Relaxed point defects in SrPbO3 (Pnma)

Each is one defect in a periodic cell, named by the atoms that it adds and removes. Nearby atoms may have rearranged, and its site needn't be the most stable one. Unless it was free, the lattice is the bulk crystal's, which may come from another functional.

One interstitial Pb atom (O48Pb17Sr16, charge +2), loosely relaxed in r2SCAN:
81
Lattice="0 0 11.7526 -6.0128 -8.3557 5.8763 6.0128 -8.3557 5.8763" pbc="T T T"
Sr -0.327 -2.096 2.954
O 1.232 -3.701 4.117
O -1.816 -3.75 4.694
O -0.275 -6.272 5.311
Pb 0.101 -4.26 5.828
Pb -0.015 -8.365 5.89
Pb -5.959 -8.319 5.929
Sr -2.745 -6.231 5.927
Sr 3.355 -6.243 5.945
O 0.266 -2.09 6.551
O 1.818 -7.904 6.978
O -4.23 -7.867 7.107
O 1.799 -4.636 7.068
O -1.258 -7.868 7.601
O 4.886 -7.98 7.708
O -1.202 -4.33 7.671
O -2.822 -10.451 8.199
O 3.088 -10.454 8.315
Pb 3.037 -8.257 8.712
Sr 0.301 -6.231 8.748
Sr -0.442 -10.448 8.8
Pb -3.007 -8.365 8.806
Pb -3.028 -4.259 8.93
Sr -0.175 -2.098 9.276
O -3.247 -6.311 9.431
O 2.821 -6.237 9.363
O 1.072 -12.336 9.792
O 1.08 -8.574 9.799
O -4.766 -8.867 9.997
O 1.316 -3.804 10.071
O -1.795 -12.114 10.546
O -1.794 -8.782 10.553
O 4.206 -8.801 10.573
Sr 2.164 -10.461 10.684
O -1.759 -3.904 10.68
O -0.178 -14.625 11.194
O -0.164 -6.28 11.196
Pb -0.009 -12.575 11.738
Sr -3.268 -10.454 11.677
Pb -5.896 -8.277 11.695
Pb -0.005 -8.331 11.744
Sr -2.646 -6.3 11.817
Sr 3.267 -6.315 11.802
Pb 0.056 -4.229 11.804
O 0.197 -10.454 12.173
O 0.213 -2.097 12.231
Pb 4.044 -10.424 12.639
O -4.214 -7.895 12.946
O 1.789 -12.914 12.976
O 1.8 -7.998 12.972
O 1.785 -4.678 12.983
O -1.234 -12.973 13.466
O 4.807 -8.221 13.54
O -1.227 -7.928 13.476
O -1.133 -4.577 13.576
O -2.75 -10.449 14.1
Sr 0.293 -14.567 14.622
Sr 0.294 -6.326 14.637
Pb -2.977 -4.296 14.585
Pb -2.968 -12.517 14.687
Sr -0.23 -10.449 14.705
Pb -2.969 -8.383 14.689
Pb 3.003 -4.18 14.682
O 3.247 -10.448 14.777
Pb 2.981 -8.282 14.816
O -3.195 -6.312 15.244
O 2.772 -6.233 15.308
O 1.169 -12.172 15.875
O -4.699 -8.744 15.946
O 1.16 -8.717 15.87
O -1.741 -12.092 16.416
O -1.745 -8.81 16.423
O 4.251 -8.648 16.561
O -0.277 -14.629 17.047
Sr -3.257 -10.453 17.527
Sr 2.721 -10.456 17.527
Pb -0.014 -12.538 17.641
O 0.222 -10.452 18.207
O 1.82 -13.002 18.727
O -1.263 -13.043 19.344
Sr 0.297 -14.672 20.499

One interstitial Pb atom (O48Pb17Sr16, charge +3, atomic moments summing to 0.9 μB), loosely relaxed in r2SCAN:
81
Lattice="0 0 11.7526 -6.0128 -8.3557 5.8763 6.0128 -8.3557 5.8763" pbc="T T T"
Sr -0.305 -2.095 2.975
O 1.246 -3.751 4.077
O -1.748 -3.593 4.93
O -0.273 -6.303 5.242
Pb 0.259 -4.365 5.821
Pb -5.997 -8.362 5.924
Sr 3.319 -6.369 5.908
Sr -2.743 -6.259 5.956
O 0.521 -2.095 6.51
O 1.81 -8.001 7.005
O -4.252 -7.889 7.096
O 1.822 -4.806 7.134
O -1.25 -7.813 7.57
O -1.132 -4.136 7.636
O 4.82 -8.062 7.724
O -2.789 -10.452 8.234
O 3.06 -10.449 8.499
Sr -0.396 -10.453 8.831
Pb -2.988 -8.34 8.768
Pb 2.981 -8.312 8.802
Sr 0.291 -6.238 8.791
Sr -0.088 -2.094 9.263
O 2.81 -6.296 9.433
O -3.204 -6.249 9.351
O 1.069 -12.27 9.904
O -4.768 -8.794 9.95
O 1.066 -8.63 9.899
O 1.326 -3.838 10.084
O -1.831 -12.22 10.537
O -1.83 -8.691 10.534
O -1.768 -3.71 10.551
O 4.268 -8.956 10.807
Sr 2.041 -10.447 11.099
O -0.249 -14.691 11.205
O -0.253 -6.212 11.203
Sr -3.092 -10.454 11.675
Pb -5.754 -8.182 11.696
Pb -0.091 -12.631 11.761
Pb -0.095 -8.271 11.758
Sr 3.272 -6.288 11.835
Sr -2.697 -6.177 11.79
Pb 0.016 -4.186 11.8
O -0.124 -10.451 12.156
O 0.235 -2.096 12.247
Pb 4.452 -10.453 12.461
O 1.751 -12.919 12.909
O 1.752 -7.986 12.901
O -4.195 -7.74 13.013
O 1.76 -4.659 12.972
O -1.27 -13.049 13.49
O 4.88 -8.411 13.513
O -1.271 -7.853 13.489
O -1.194 -4.487 13.599
O 2.924 -10.452 13.916
O -2.808 -10.452 14.133
Sr 0.306 -14.624 14.575
Sr 0.305 -6.281 14.573
Pb 3.024 -4.206 14.645
Pb -2.962 -12.547 14.717
Pb 2.962 -12.547 14.725
Sr -0.265 -10.453 14.707
Pb -2.961 -8.356 14.716
Pb 2.961 -8.357 14.722
Pb -3.031 -4.232 14.682
O 2.807 -6.299 15.223
O -3.201 -6.25 15.306
O 1.232 -12.076 15.89
O 1.228 -8.824 15.884
O -4.686 -8.709 15.961
O -1.725 -12.085 16.415
O -1.727 -8.817 16.417
O 4.244 -8.834 16.427
O -0.272 -14.599 16.998
Pb -0.003 -12.517 17.631
Sr -3.23 -10.453 17.555
Pb -0.004 -8.383 17.629
Sr 2.694 -10.45 17.667
O 0.176 -10.449 18.23
O 1.808 -12.898 18.764
O -1.25 -13.085 19.324
Sr 0.292 -14.662 20.543

O in place of one Sr atom (O49Pb16Sr15, charge +2), loosely relaxed in r2SCAN:
80
Lattice="0 0 11.7526 -6.0128 -8.3557 5.8763 6.0128 -8.3557 5.8763" pbc="T T T"
Sr -0.266 -2.172 3.012
O 1.266 -3.83 4.187
O -1.723 -3.706 4.67
O -0.184 -6.259 5.36
Pb -5.959 -8.307 5.905
Pb -0.004 -8.335 5.927
Sr 3.243 -6.315 5.853
Pb 0.014 -4.194 5.927
Pb 0.03 -0.175 5.883
Sr -2.67 -6.291 5.953
O 0.278 -2.16 6.574
O -4.104 -8.087 6.946
O 1.764 -7.888 7.133
O 1.918 -4.598 7.093
O 4.681 -7.845 7.545
O -1.251 -7.964 7.675
O -1.213 -4.59 7.672
O 3.278 -10.417 8.248
O -2.775 -10.467 8.311
Pb -2.986 -12.533 8.816
Pb 3.007 -12.528 8.818
Pb -3.104 -8.3 8.843
Pb 2.992 -8.343 8.846
Sr 0.216 -6.289 8.806
Sr -0.327 -10.331 8.945
Pb 2.918 -4.164 8.934
Sr -0.353 -2.148 8.979
O -3.112 -6.263 9.449
O 2.732 -6.251 9.462
O 1.228 -12.06 9.889
O -4.722 -8.991 10.106
O 1.265 -8.787 10.082
O 1.196 -3.717 10.078
O -1.721 -12.21 10.613
O -1.784 -8.768 10.578
O 4.265 -8.726 10.58
O -1.803 -3.774 10.575
O -0.214 -14.614 11.161
O -0.158 -6.274 11.267
Pb 0.142 -12.584 11.667
Sr -3.232 -10.524 11.676
Sr 2.728 -10.446 11.702
Pb -0.035 -8.386 11.779
Pb -0.041 -4.162 11.784
Sr -2.663 -6.269 11.859
Sr 3.166 -6.289 11.891
O 0.138 -10.539 12.34
O 0.148 -2.051 12.321
O 1.949 -12.809 12.775
O -4.291 -7.869 12.916
O 1.722 -8 12.989
O 1.722 -4.567 12.993
O 4.766 -7.839 13.337
O -1.25 -7.961 13.544
O -1.257 -4.614 13.527
O -0.969 -13.289 13.797
O -2.693 -10.517 14.113
O 3.218 -10.444 14.154
O -0.297 -14.407 14.357
Pb 2.925 -12.588 14.704
Pb -3.021 -8.377 14.712
Pb 3.019 -8.376 14.684
Sr 0.289 -6.265 14.662
Sr -0.25 -10.322 14.795
O 2.838 -6.274 15.155
O -3.231 -6.261 15.263
O -0.446 -14.493 15.609
O -4.797 -8.784 15.828
O 1.265 -11.928 15.958
O 1.269 -8.696 15.951
O -1.753 -8.784 16.448
O 4.288 -8.718 16.417
O -1.778 -12.046 16.475
Pb 0.007 -12.364 17.637
Sr -3.323 -10.402 17.619
Sr 2.78 -10.385 17.557
O 0.276 -10.378 18.302
O 1.705 -13.041 18.771
O -1.258 -13.087 19.213
Sr 0.295 -14.64 20.466

O in place of one Sr atom (O49Pb16Sr15, charge -2), loosely relaxed in r2SCAN:
80
Lattice="0 0 11.7526 -6.0128 -8.3557 5.8763 6.0128 -8.3557 5.8763" pbc="T T T"
Sr -0.31 -2.16 3.031
O 1.213 -3.856 4.113
O -1.742 -3.762 4.652
O -0.204 -6.287 5.301
Sr 3.24 -6.357 5.831
Pb -0.012 -8.38 5.894
Sr -2.678 -6.305 5.927
Pb 0.007 -4.202 5.908
O 0.229 -2.114 6.448
O -4.105 -8.102 6.897
O 1.869 -4.611 7.041
O 1.702 -7.888 7.111
O 4.554 -7.927 7.402
O -1.268 -7.973 7.621
O -1.212 -4.597 7.651
O -2.821 -10.43 8.286
O 3.222 -10.446 8.286
Pb -2.986 -12.521 8.814
Pb -3.115 -8.311 8.809
Pb 3.025 -8.316 8.818
Sr 0.184 -6.317 8.795
Sr -0.331 -10.425 8.856
Pb 2.981 -4.222 8.888
Sr -0.365 -2.12 8.88
O -2.977 -6.273 9.415
O 2.666 -6.276 9.478
O 1.205 -12.081 9.948
O 1.224 -8.8 9.988
O 1.201 -3.72 10.012
O -4.72 -8.986 10.06
O -1.78 -8.79 10.543
O 4.262 -8.82 10.534
O -1.784 -3.773 10.538
O -1.81 -12.201 10.659
O -0.245 -14.637 11.089
O -0.209 -6.283 11.243
Sr 2.706 -10.471 11.645
Pb 0.08 -12.607 11.727
Sr -3.288 -10.465 11.686
Pb -5.991 -8.374 11.692
Pb -0.012 -8.392 11.743
Pb -0.028 -4.174 11.747
Pb -0.003 -16.671 11.784
Sr -2.699 -6.281 11.849
Sr 3.345 -6.252 11.872
O 0.177 -10.476 12.318
O 0.143 -2.084 12.34
O 2.008 -12.789 12.687
O -4.19 -8.001 12.915
O 1.784 -7.958 12.903
O 1.77 -4.576 12.927
O -1.216 -7.958 13.533
O 4.795 -8.045 13.483
O -1.228 -4.623 13.517
O -0.898 -12.798 13.807
O -2.749 -10.503 14.117
O 3.182 -10.493 14.09
O -0.189 -13.777 14.545
Pb 3.009 -8.415 14.648
Sr 0.332 -6.278 14.607
Pb 2.867 -12.599 14.665
Pb -3.029 -8.399 14.695
Sr -0.279 -10.384 14.776
O 2.847 -6.289 15.131
O -3.26 -6.287 15.253
O -4.814 -8.815 15.858
O 1.218 -8.663 15.862
O 1.368 -11.817 15.994
O -1.773 -8.814 16.426
O 4.248 -8.795 16.383
O -1.828 -12.098 16.517
O -0.179 -14.638 17.424
Pb 0.036 -12.543 17.527
Sr -3.348 -10.421 17.595
Sr 2.788 -10.421 17.597
O 0.249 -10.448 18.2
O 1.804 -12.956 18.798
O -1.195 -12.849 19.397
Sr 0.272 -14.647 20.348
Pb 2.989 -12.544 20.563

O in place of one Sr atom (O49Pb16Sr15, charge -4), loosely relaxed in r2SCAN:
80
Lattice="0 0 11.7526 -6.0128 -8.3557 5.8763 6.0128 -8.3557 5.8763" pbc="T T T"
Sr -0.322 -2.049 3.023
O 1.137 -3.821 4.109
O -1.785 -3.602 4.626
O -0.395 -6.265 5.232
Pb -5.969 -8.329 5.923
Pb -0.075 -8.336 5.878
Pb -0.08 -4.197 5.875
Sr -2.887 -6.279 5.984
Sr 3.386 -6.259 5.979
O 0.144 -2.078 6.439
O -4.008 -8.368 6.725
O 1.744 -7.906 7.011
O 1.76 -4.591 6.995
O -1.259 -7.964 7.624
O 4.72 -7.99 7.559
O -1.254 -4.564 7.628
O 3.189 -10.428 8.203
O -4.26 -6.262 8.177
O -2.892 -10.393 8.375
Pb -3.029 -12.494 8.842
Pb 2.987 -8.323 8.781
Pb -3.193 -8.043 8.828
Pb -3.193 -4.49 8.824
Pb 2.99 -4.209 8.78
Pb 2.931 -12.485 8.855
Sr -0.435 -10.351 8.88
Sr 0.133 -6.266 8.878
Sr -0.431 -2.186 8.885
O 2.667 -6.265 9.377
O -2.218 -6.269 9.734
O 1.047 -12.148 9.85
O 1.207 -8.777 9.984
O 1.206 -3.767 9.986
O -4.715 -8.922 10.11
O 4.209 -8.746 10.538
O -1.797 -12.172 10.602
O -1.78 -8.85 10.578
O -1.776 -3.697 10.575
O -0.14 -14.627 11.136
O 0.056 -6.27 11.439
Sr -3.336 -10.484 11.638
Pb 0.05 -12.563 11.794
Sr 2.734 -10.333 11.801
Pb -0.053 -8.392 11.763
Sr 3.227 -6.27 11.801
Pb -0.053 -4.146 11.767
Sr -2.635 -6.266 12.043
O 0.182 -10.427 12.341
O 0.166 -2.11 12.346
O 2.019 -12.526 12.574
O 1.782 -7.999 12.948
O -4.254 -7.912 12.949
O 1.778 -4.543 12.948
O -1.288 -12.889 13.431
O 4.726 -7.973 13.48
O -1.272 -7.927 13.553
O -1.274 -4.613 13.554
O -2.822 -10.457 14.079
O 3.121 -10.498 14.265
Sr 0.313 -6.269 14.584
Pb -3.081 -8.401 14.732
Pb 2.986 -8.392 14.725
Sr -0.322 -10.477 14.772
O -3.285 -6.268 15.259
O 2.794 -6.266 15.261
O -4.931 -8.79 15.765
O 1.14 -8.709 15.863
O 1.293 -11.967 15.978
O -1.799 -12.126 16.406
O -1.784 -8.916 16.386
O 4.218 -8.729 16.481
O -0.29 -14.622 17.219
Sr 2.685 -10.429 17.51
Pb -0.01 -16.681 17.587
Pb -0.011 -12.561 17.582
Sr -3.3 -10.54 17.653
O 0.158 -10.451 18.194
O 1.773 -12.957 18.806
O -1.292 -12.919 19.343
Sr 0.238 -14.61 20.433

O in place of one Sr atom (O49Pb16Sr15, charge +1, atomic moments summing to 0.9 μB), loosely relaxed in r2SCAN:
80
Lattice="0 0 11.7526 -6.0128 -8.3557 5.8763 6.0128 -8.3557 5.8763" pbc="T T T"
Sr -0.307 -2.167 3.01
O 1.252 -3.821 4.169
O -1.729 -3.73 4.666
O -0.197 -6.263 5.342
Pb -0.01 -8.343 5.913
Sr -2.675 -6.296 5.948
Sr 3.252 -6.342 5.871
Pb 0.012 -4.197 5.921
Pb 0.029 -0.169 5.862
O 0.275 -2.155 6.556
O -4.11 -8.092 6.949
O 1.716 -7.873 7.138
O 1.932 -4.59 7.07
O 4.602 -7.964 7.469
O -1.264 -7.972 7.658
O -1.197 -4.59 7.67
O -2.764 -10.478 8.306
O 3.216 -10.458 8.277
Pb -3.1 -8.302 8.835
Pb 3.004 -8.329 8.824
Sr 0.205 -6.305 8.804
Sr -0.312 -10.358 8.942
Pb 2.942 -4.186 8.927
Sr -0.342 -2.145 8.967
O -3.056 -6.259 9.436
O 2.686 -6.252 9.462
O 1.204 -12.107 9.918
O -4.726 -8.989 10.084
O 1.264 -8.798 10.071
O 1.217 -3.704 10.075
O -1.728 -12.212 10.623
O -1.782 -8.783 10.569
O 4.261 -8.749 10.572
O -1.791 -3.757 10.569
O -0.226 -14.621 11.183
O -0.171 -6.28 11.258
Pb 0.12 -12.598 11.719
Sr -3.244 -10.527 11.67
Sr 2.721 -10.463 11.664
Pb 0.023 -16.675 11.813
Pb -0.031 -8.389 11.77
Pb -0.033 -4.175 11.775
Sr -2.667 -6.271 11.855
Sr 3.181 -6.284 11.867
O 0.147 -10.532 12.34
O 0.152 -2.077 12.325
O 1.965 -12.81 12.771
O -4.29 -7.881 12.906
O 1.729 -7.983 12.975
O 1.727 -4.59 12.987
O 4.768 -7.819 13.311
O -1.253 -7.965 13.533
O -1.27 -4.629 13.512
O -0.905 -13.128 13.914
O -2.709 -10.516 14.107
O 3.232 -10.445 14.107
O -0.188 -14.26 14.52
Sr 0.29 -6.271 14.649
Pb 2.932 -12.574 14.7
Pb -3.03 -8.389 14.703
Pb 3.017 -8.382 14.665
Sr -0.261 -10.346 14.794
O 2.841 -6.276 15.166
O -3.239 -6.276 15.258
O -0.358 -14.382 15.791
O -4.804 -8.777 15.843
O 1.257 -8.688 15.927
O 1.314 -11.875 15.978
O -1.764 -8.783 16.443
O 4.3 -8.739 16.353
O -1.786 -12.003 16.493
Pb 0.012 -12.361 17.617
Sr -3.336 -10.395 17.616
Sr 2.799 -10.358 17.575
O 0.289 -10.379 18.302
O 1.682 -13.074 18.769
O -1.252 -13.086 19.21
Sr 0.28 -14.647 20.486
Pb -2.984 -12.541 20.566
Pb 2.988 -12.544 20.57

O in place of one Sr atom (O49Pb16Sr15, charge -1, atomic moments summing to 0.9 μB), loosely relaxed in r2SCAN:
80
Lattice="0 0 11.7526 -6.0128 -8.3557 5.8763 6.0128 -8.3557 5.8763" pbc="T T T"
Sr -0.301 -2.113 3.037
O 1.229 -3.809 4.128
O -1.743 -3.73 4.661
O -0.206 -6.27 5.299
Pb 0.004 -8.359 5.883
Sr -2.671 -6.29 5.931
Sr 3.288 -6.315 5.884
Pb 0.015 -4.185 5.901
O 0.23 -2.098 6.457
O -4.098 -8.079 6.912
O 1.745 -7.908 7.09
O 1.863 -4.604 7.056
O 4.667 -7.877 7.517
O -1.244 -8.002 7.612
O -1.201 -4.586 7.633
O 3.249 -10.425 8.249
O -2.808 -10.439 8.297
Pb -2.989 -12.528 8.825
Sr -0.329 -10.401 8.84
Pb -3.108 -8.314 8.807
Pb 3.02 -8.313 8.82
Sr 0.147 -6.325 8.814
Pb 2.898 -4.194 8.913
Sr -0.366 -2.083 8.893
O -2.912 -6.272 9.381
O 2.622 -6.254 9.469
O 1.225 -12.051 9.906
O 1.233 -8.805 10.011
O 1.173 -3.668 10.042
O -4.708 -8.951 10.078
O -1.762 -8.779 10.543
O 4.241 -8.776 10.559
O -1.784 -3.766 10.555
O -1.782 -12.178 10.661
O -0.213 -14.623 11.087
O -0.203 -6.274 11.266
Pb 0.119 -12.58 11.659
Sr -3.278 -10.45 11.682
Sr 2.73 -10.442 11.676
Pb -5.988 -8.362 11.707
Pb 0.015 -16.669 11.799
Pb -0.006 -8.393 11.756
Sr -2.69 -6.28 11.835
Pb -0.024 -4.16 11.772
Sr 3.328 -6.278 11.859
O 0.188 -10.508 12.349
O 0.184 -2.069 12.359
O 1.959 -12.817 12.732
O -4.191 -7.979 12.932
O 1.788 -7.97 12.927
O 1.788 -4.582 12.93
O -1.213 -7.977 13.533
O 4.793 -8.015 13.502
O -1.216 -4.62 13.523
O -1.109 -13.082 13.608
O -2.733 -10.521 14.114
O 3.19 -10.477 14.126
O -0.45 -14.035 14.294
Sr 0.315 -6.277 14.607
Pb 2.919 -12.588 14.668
Pb -3.018 -8.387 14.703
Pb 3.014 -8.387 14.686
Pb -2.994 -4.169 14.682
Sr -0.287 -10.4 14.798
O 2.806 -6.277 15.199
O -3.232 -6.267 15.256
O 1.295 -11.957 15.926
O -4.805 -8.794 15.859
O 1.218 -8.72 15.869
O -1.793 -12.104 16.45
O -1.77 -8.808 16.425
O 4.235 -8.768 16.437
O -0.195 -14.632 17.329
Pb 0.028 -12.551 17.577
Sr -3.316 -10.429 17.606
Sr 2.746 -10.443 17.567
O 0.232 -10.454 18.17
O 1.82 -12.946 18.792
O -1.209 -12.888 19.405
Sr 0.308 -14.648 20.375

O in place of one Sr atom (O49Pb16Sr15, charge -3, atomic moments summing to 0.9 μB), loosely relaxed in r2SCAN:
80
Lattice="0 0 11.7526 -6.0128 -8.3557 5.8763 6.0128 -8.3557 5.8763" pbc="T T T"
Pb 2.978 -4.165 2.945
Sr -0.337 -2.052 3.018
O 1.141 -3.823 4.089
O -1.782 -3.629 4.636
O -0.384 -6.265 5.272
Pb -5.997 -8.341 5.92
Pb -0.066 -4.183 5.868
Sr -2.86 -6.27 6.021
Sr 3.368 -6.265 5.975
O 0.17 -2.077 6.435
O -4.047 -8.322 6.787
O 1.743 -7.92 7.018
O 1.749 -4.602 7.012
O -1.263 -7.986 7.621
O 4.714 -8.005 7.569
O -1.261 -4.547 7.62
O 3.174 -10.432 8.237
O -2.86 -10.432 8.314
O -4.116 -6.265 8.416
Pb 2.984 -8.32 8.797
Pb -3.135 -8.221 8.827
Sr 0.142 -6.264 8.804
Pb 2.986 -4.212 8.797
Pb 2.944 -12.501 8.852
Sr -0.392 -10.403 8.873
Sr -0.391 -2.132 8.874
O 2.647 -6.266 9.392
O -2.285 -6.27 9.649
O 1.092 -12.138 9.908
O 1.205 -8.789 9.989
O 1.202 -3.75 9.987
O -4.703 -8.956 10.107
O -1.781 -8.875 10.55
O -1.782 -3.668 10.547
O -1.805 -12.175 10.584
O 4.212 -8.75 10.55
O -0.142 -14.624 11.172
O -0.131 -6.268 11.313
Sr -3.318 -10.499 11.671
Sr 2.696 -10.369 11.741
Pb -0.053 -8.374 11.75
Pb 0.018 -12.549 11.794
Sr 3.287 -6.266 11.802
Pb -0.052 -4.161 11.75
Sr -2.689 -6.266 12.001
O 0.16 -10.419 12.337
O 0.153 -2.117 12.334
O 1.97 -12.568 12.653
O 1.764 -7.951 12.926
O 1.762 -4.587 12.928
O -4.259 -7.92 12.961
O -1.3 -12.886 13.441
O 4.739 -7.957 13.483
O -1.283 -7.916 13.525
O -1.285 -4.62 13.522
O -2.838 -10.454 14.114
O 3.153 -10.458 14.196
Sr 0.287 -6.267 14.609
Pb 2.877 -12.67 14.699
Pb -3.068 -8.386 14.731
Pb 2.979 -8.368 14.7
Sr -0.337 -10.475 14.772
O -3.262 -6.266 15.282
O 2.777 -6.266 15.267
O -4.91 -8.767 15.797
O 1.141 -8.706 15.843
O 1.308 -11.934 15.978
O -1.801 -12.135 16.424
O -1.783 -8.899 16.394
O 4.208 -8.717 16.463
O -0.243 -14.622 17.195
Sr 2.697 -10.398 17.545
Pb -0.002 -16.683 17.584
Pb -0.002 -12.559 17.58
Sr -3.325 -10.514 17.608
Pb -0.065 -8.349 17.622
O 0.175 -10.454 18.188
O 1.758 -12.96 18.83
O -1.276 -12.933 19.352
Sr 0.247 -14.617 20.464

O in place of one Pb atom (O49Pb15Sr16, charge +2, atomic moments summing to 1.6 μB), loosely relaxed in r2SCAN:
80
Lattice="0 0 11.7526 -6.0128 -8.3557 5.8763 6.0128 -8.3557 5.8763" pbc="T T T"
Sr -0.331 -2.047 3.001
O 1.226 -3.733 4.104
O -1.777 -3.769 4.653
O -0.155 -6.237 5.353
Pb 0.016 -8.335 5.903
Sr -2.698 -6.26 5.86
Sr 3.156 -6.187 5.939
Pb -0.021 -4.127 5.866
O 0.16 -2.052 6.444
O -4.13 -7.895 7.145
O 1.79 -7.933 7.078
O 1.74 -4.537 7.074
O -1.225 -7.908 7.644
O -1.323 -4.58 7.554
O 4.785 -8.082 7.883
O -2.739 -10.444 8.232
O 3.123 -10.456 8.301
Sr 0.242 -6.162 8.667
Pb -3.007 -12.507 8.797
Sr -0.254 -10.549 8.831
Pb -2.914 -8.389 8.913
Pb 2.867 -8.361 8.896
Sr -0.238 -1.97 8.924
O -3.181 -6.274 9.372
O 2.718 -6.248 9.376
O -4.772 -8.773 9.979
O 1.218 -3.739 9.958
O 1.122 -12.308 10.051
O 1.22 -8.94 10.079
O -1.751 -3.65 10.509
O -1.804 -12.243 10.649
O -1.716 -8.963 10.586
O 4.234 -8.761 10.557
O -0.299 -6.301 11.075
O -0.376 -15.161 11.216
Sr -3.374 -10.482 11.664
Sr 2.794 -10.486 11.702
Pb -0.021 -4.254 11.659
Pb -0.023 -8.352 11.757
Sr -2.754 -6.22 11.844
Sr 3.284 -6.147 11.784
Pb -0.033 -12.357 11.866
O 0.308 -2.207 12.363
O 0.351 -10.371 12.487
O 1.75 -12.99 12.916
O -4.251 -7.897 12.867
O 1.681 -7.713 12.909
O 1.742 -4.47 12.91
O -1.266 -13.176 13.409
O -1.276 -4.568 13.406
O -1.241 -7.863 13.491
O 4.776 -7.924 13.554
O -2.618 -10.499 14.018
O 3.26 -10.359 14.169
Sr 0.366 -14.688 14.572
Pb -2.979 -8.389 14.613
Pb 2.913 -8.272 14.55
Sr 0.205 -6.147 14.641
Pb -2.987 -12.51 14.681
Pb 2.998 -12.506 14.683
Sr -0.246 -10.368 14.906
O -3.15 -6.244 15.176
O 2.743 -6.245 15.248
O -4.63 -8.754 15.77
O 1.24 -12.124 15.867
O 1.419 -8.8 15.975
O -1.796 -12.065 16.443
O -1.68 -8.712 16.407
O 4.447 -8.663 16.69
O -0.268 -14.61 17.008
O 5.438 -8.08 17.426
Sr -3.342 -10.272 17.503
Pb 0 -16.673 17.606
Pb -0.027 -12.541 17.61
Sr 2.701 -10.471 17.596
O 0.23 -10.441 18.146
O 1.728 -12.929 18.818
O -1.227 -12.981 19.398
Sr 0.354 -14.664 20.511
Pb 2.986 -12.536 20.557

O in place of one Pb atom (O49Pb15Sr16, charge +4), loosely relaxed in r2SCAN:
80
Lattice="0 0 11.7526 -6.0128 -8.3557 5.8763 6.0128 -8.3557 5.8763" pbc="T T T"
Sr -0.257 -2.12 3.116
O 1.249 -3.905 4.103
O -1.778 -3.851 4.652
O -0.282 -6.301 5.389
Sr -2.87 -6.335 5.736
Pb -0.061 -8.373 5.902
Pb -0.018 -4.237 5.88
Sr 3.328 -6.28 6.002
O 0.164 -2.109 6.105
O -4.55 -7.924 6.939
O 1.769 -7.947 7.119
O 1.742 -4.602 7.122
O 5.173 -7.964 7.4
O -1.499 -7.797 7.515
O -1.145 -4.432 7.755
O -2.871 -10.427 8.295
O 3.279 -10.393 8.331
Sr -0.039 -2.045 8.609
Sr 0.207 -6.278 8.659
Pb 2.852 -8.373 8.927
Sr -0.322 -10.631 8.97
Pb -2.908 -8.346 8.982
O 2.72 -6.286 9.431
O -3.123 -6.191 9.494
O -4.816 -8.623 9.848
O 1.194 -12.321 10.092
O 1.17 -8.929 10.061
O 1.245 -3.638 10.122
O 4.281 -8.735 10.469
O -1.694 -8.985 10.603
O -1.741 -12.325 10.669
O -1.599 -3.206 10.662
O -0.923 -1.699 10.912
O -0.379 -6.314 11.067
O -0.048 -14.901 11.506
Sr 2.801 -10.489 11.646
Sr -3.314 -10.558 11.671
Pb 0.091 -4.388 11.72
Pb -0.002 -8.393 11.792
Pb 0.028 -12.46 11.91
Sr 3.367 -6.226 11.866
Sr -2.786 -6.302 11.971
O 0.139 -16.242 12.226
O 0.354 -10.437 12.469
O -4.176 -8.156 12.768
O 1.715 -7.773 12.927
O 1.87 -4.452 12.884
O 1.81 -13.04 12.97
O -1.226 -13.107 13.531
O 4.804 -8.005 13.494
O -1.224 -7.919 13.512
O -1.09 -4.422 13.462
O -2.742 -10.56 14.067
O 3.314 -10.427 14.066
Pb -2.983 -8.438 14.608
Pb 2.944 -8.408 14.592
Sr 0.398 -14.588 14.713
Pb -2.979 -12.569 14.73
Pb 3.014 -12.474 14.665
Sr 0.275 -6.263 14.709
Pb 3.038 -4.227 14.713
Sr -0.294 -10.437 14.864
O -3.169 -6.254 14.98
O 2.896 -6.372 15.292
O -4.644 -8.719 15.753
O 1.292 -12.083 15.914
O 1.28 -8.787 15.94
O -1.739 -8.768 16.409
O -1.773 -12.097 16.483
O 4.207 -9.011 16.579
O -0.184 -14.584 17.107
Sr -3.324 -10.324 17.519
Pb 0.023 -16.669 17.583
Pb -0.017 -12.523 17.685
Sr 2.52 -10.418 17.718
O 0.092 -10.421 18.285
O 1.866 -12.761 18.747
O -1.166 -13 19.484
Pb 2.991 -12.521 20.556
Sr 0.255 -14.813 20.72
